Relaxed structures from a DFT study of Et2O adsorbed on hydroxylated α-Al2O3(0001), with 15.3 bridging OH per nm²

They can include metastable forms and reference structures, such as a clean host or a free molecule. Learned potentials proposed many of the starting structures, and made any amorphous part.

A slab (Al49H21O84), relaxed in r2SCAN+rVV10 with the first 35 atoms held:
154
Lattice="12.5758 0 0 -6.2879 10.891 0 0 0 24" pbc="T T F"
Al 0.001 0 5
Al 8.085 1.556 5
Al 3.594 3.112 5
Al -0.897 4.668 5
Al 7.187 6.224 5
Al 2.696 7.78 5
Al -1.796 9.335 5
O 11.002 0.59 5.137
O 1.299 1.069 5.137
O 3.871 1.453 5.137
O 6.511 2.146 5.137
O 9.383 2.625 5.137
O -0.621 3.009 5.137
O 2.019 3.702 5.137
O 4.892 4.181 5.137
O 7.464 4.565 5.137
O -2.472 5.258 5.137
O 0.401 5.737 5.137
O 2.972 6.121 5.137
O 5.612 6.814 5.137
O -4.091 7.293 5.137
O -1.519 7.677 5.137
O 1.121 8.369 5.137
O 3.994 8.848 5.137
O 6.565 9.233 5.137
O -3.37 9.925 5.137
O -0.498 10.404 5.137
O 2.074 10.789 5.137
Al 5.391 1.038 6.002
Al 0.899 2.594 6.002
Al 8.984 4.149 6.002
Al 4.492 5.705 6.002
Al 0.001 7.261 6.002
Al -4.49 8.817 6.002
Al 3.594 10.373 6.002
Al 2.696 0.519 6.281
Al 10.781 2.075 6.281
Al 6.288 3.632 6.282
Al 1.797 5.187 6.281
Al -2.693 6.742 6.281
Al 5.391 8.297 6.281
Al 0.897 9.855 6.281
O 4.273 0.068 7.282
O 6.787 0.561 7.28
O 9.597 0.932 7.28
O -0.213 1.617 7.281
O 2.299 2.115 7.282
O 5.103 2.49 7.281
O 7.87 3.177 7.28
O 10.387 3.667 7.276
O 0.616 4.043 7.281
O 3.374 4.738 7.282
O 5.891 5.228 7.275
O 8.704 5.599 7.278
O -1.112 6.287 7.28
O 1.398 6.785 7.28
O 4.207 7.158 7.279
O 6.974 7.842 7.281
O -3.089 8.337 7.278
O -0.285 8.714 7.281
O 2.477 9.404 7.283
O 4.992 9.893 7.276
O -4.772 10.267 7.279
Al -6.285 10.884 8.146
Al 8.083 1.558 8.151
Al 3.593 3.119 8.156
Al -0.895 4.665 8.153
Al 7.191 6.218 8.155
Al 2.695 7.782 8.153
Al -1.796 9.338 8.154
Al 5.386 1.048 8.612
Al 0.906 2.588 8.611
Al 8.986 4.147 8.611
Al 4.489 5.714 8.613
Al 0 7.261 8.611
Al -4.488 8.805 8.612
Al 3.586 10.375 8.61
O 8.352 0.136 9.466
O 11.188 0.466 9.466
O 1.116 0.957 9.475
O 3.867 1.673 9.479
O 6.691 2.048 9.471
O 9.21 2.516 9.461
O -0.612 3.206 9.469
O 2.205 3.587 9.476
O 4.706 4.081 9.454
O 7.469 4.795 9.455
O -2.274 5.122 9.467
O 0.215 5.628 9.467
O 2.965 6.364 9.464
O 5.802 6.704 9.463
O 8.312 7.181 9.471
O -1.516 7.884 9.468
O 1.296 8.273 9.472
O 3.809 8.748 9.462
O 6.565 9.445 9.46
O -3.184 9.799 9.467
O -0.698 10.308 9.469
Al 2.704 0.507 10.379
Al 10.789 2.049 10.39
Al 6.293 3.664 10.396
Al 1.804 5.21 10.38
Al -2.673 6.709 10.392
Al 5.392 8.28 10.389
Al 0.885 9.889 10.383
Al 8.079 1.605 10.719
Al 3.609 3.143 10.729
Al -0.892 4.627 10.727
Al 7.185 6.247 10.733
Al 2.679 7.839 10.725
Al -1.813 9.309 10.73
Al 6.266 10.867 10.713
O 6.868 0.538 11.6
O 9.6 1.085 11.568
O -0.426 1.479 11.646
O 2.425 2.044 11.632
O 5.132 2.788 11.634
O 7.683 3.124 11.605
O -2.015 3.51 11.614
H 8.418 3.759 11.64
O 0.659 4.34 11.626
O 3.177 4.689 11.586
O 6.027 5.147 11.574
H 3.94 5.288 11.636
O 8.724 5.743 11.562
O -1.319 6.144 11.632
O 1.485 6.756 11.605
O 4.201 7.329 11.567
O 6.773 7.766 11.627
O -2.922 8.181 11.619
H 7.522 8.386 11.644
O -0.263 9.028 11.629
O 2.267 9.374 11.601
O 5.138 9.756 11.604
H 3.013 9.997 11.636
O -4.756 10.434 11.558
O -2.253 10.84 11.632
H 4.881 0.41 11.686
H 0.401 1.975 11.657
H -0.473 6.607 11.678
H 5.563 1.959 11.863
H 1.104 3.543 11.924
H 0.161 8.208 11.897
H 7.139 0.151 12.438
H 6.24 4.787 12.437
H 1.768 6.367 12.438
H 5.508 9.48 12.445
H 9.755 1.344 12.476
H 2.818 1.778 12.47
H -1.638 3.265 12.463
H 8.893 5.968 12.476
H 4.373 7.548 12.482
H -2.534 7.931 12.462
H -4.565 10.614 12.477

The free adsorbate (C4H10O), relaxed in r2SCAN+rVV10:
15
C4H10O
C -1.069 2.092 -0.16
C -0.414 0.834 0.358
O 0.371 0.284 -0.684
C 1.174 -0.811 -0.277
C 0.384 -2.077 0.004
H -1.701 1.864 -1.019
H -1.689 2.545 0.615
H -0.315 2.815 -0.471
H 0.228 1.056 1.225
H -1.177 0.117 0.69
H 1.868 -0.978 -1.103
H 1.766 -0.526 0.605
H 1.068 -2.905 0.2
H -0.233 -2.338 -0.857
H -0.263 -1.972 0.875
